Relaxed structures from a DFT study of SiMe3Cl adsorbed on bare β-Mo2N(001)

They can include metastable forms and reference structures, such as a clean host or a free molecule. Learned potentials proposed many of the starting structures, and made any amorphous part.

A slab (C3ClH9Mo64N32Si), relaxed in vdW-DF2 with the first 48 atoms held:
110
Lattice="12.3616 0 0 0 12.3616 0 0 0 27.7803" pbc="T T F"
Mo 3.091 0 5.144
Mo 9.271 0 5.144
Mo 0 3.091 5.144
Mo 6.181 3.091 5.144
Mo 3.091 6.181 5.144
Mo 9.271 6.181 5.144
Mo 0 9.271 5.144
Mo 6.181 9.271 5.144
N 4.635 1.545 5.259
N 10.817 1.545 5.259
N 1.545 4.635 5.259
N 7.726 4.635 5.259
N 4.635 7.726 5.259
N 10.817 7.726 5.259
N 1.545 10.817 5.259
N 7.726 10.817 5.259
Mo 0 0 5.372
Mo 6.181 0 5.372
Mo 3.091 3.091 5.372
Mo 9.271 3.091 5.372
Mo 0 6.181 5.372
Mo 6.181 6.181 5.372
Mo 3.091 9.271 5.372
Mo 9.271 9.271 5.372
Mo 1.545 1.545 7.177
Mo 7.726 1.545 7.177
Mo 4.635 4.635 7.177
Mo 10.817 4.635 7.177
Mo 1.545 7.726 7.177
Mo 7.726 7.726 7.177
Mo 4.635 10.817 7.177
Mo 10.817 10.817 7.177
N 3.091 0 7.29
N 9.271 0 7.29
N 0 3.091 7.29
N 6.181 3.091 7.29
N 3.091 6.181 7.29
N 9.271 6.181 7.29
N 0 9.271 7.29
N 6.181 9.271 7.29
Mo 4.635 1.545 7.404
Mo 10.817 1.545 7.404
Mo 1.545 4.635 7.404
Mo 7.726 4.635 7.404
Mo 4.635 7.726 7.404
Mo 10.817 7.726 7.404
Mo 1.545 10.817 7.404
Mo 7.726 10.817 7.404
N 4.65 4.635 9.332
Mo 6.173 6.168 9.31
N 4.631 10.819 9.349
N 7.725 1.542 9.352
N 1.56 1.554 9.361
N 10.81 4.633 9.354
N 1.544 7.727 9.361
N 7.715 7.723 9.353
N 10.813 10.807 9.375
Mo 6.181 12.349 9.421
Mo -0.001 0.002 9.454
Mo 3.109 3.114 9.466
Mo 9.256 3.084 9.474
Mo -0.001 6.19 9.457
Mo 3.078 9.287 9.458
Mo 9.244 9.251 9.491
Mo 6.157 3.063 9.62
Mo 12.345 3.084 9.607
Mo 3.087 6.171 9.608
Mo 9.256 6.157 9.602
Mo 6.205 9.269 9.618
Mo 12.359 9.265 9.621
Mo 3.054 12.328 9.605
Mo 9.269 12.351 9.621
Mo 10.821 1.544 11.319
Mo 1.521 4.65 11.315
Mo 7.761 4.747 11.32
Mo 4.633 7.713 11.285
Mo 10.867 7.73 11.303
Mo 1.542 10.821 11.317
Mo 7.72 10.833 11.331
Mo 1.488 1.515 11.404
Mo 7.745 1.55 11.404
Mo 4.687 1.565 11.378
Mo 4.528 4.546 11.417
Mo 10.824 4.594 11.399
N 6.105 6.194 11.424
Mo 1.595 7.705 11.408
Mo 4.635 10.755 11.396
Mo 10.823 10.825 11.421
Mo 7.869 7.735 11.452
N 6.191 12.327 11.625
N 2.978 3.042 11.659
N 9.273 3.078 11.691
N 12.349 6.185 11.688
N 3.072 9.278 11.71
N 9.322 9.313 11.725
N 12.346 12.343 11.718
Cl 8.334 6.23 13.535
H 4.32 4.647 13.69
Si 4.948 2.106 13.961
H 7.454 1.833 14.306
C 4.98 4.01 14.326
H 5.989 4.426 14.282
H 2.523 1.838 14.624
H 6.592 0.348 14.736
C 6.547 1.44 14.787
H 3.405 0.33 14.892
C 3.472 1.418 14.976
H 4.585 4.211 15.329
H 6.599 1.732 15.842
H 3.575 1.672 16.037
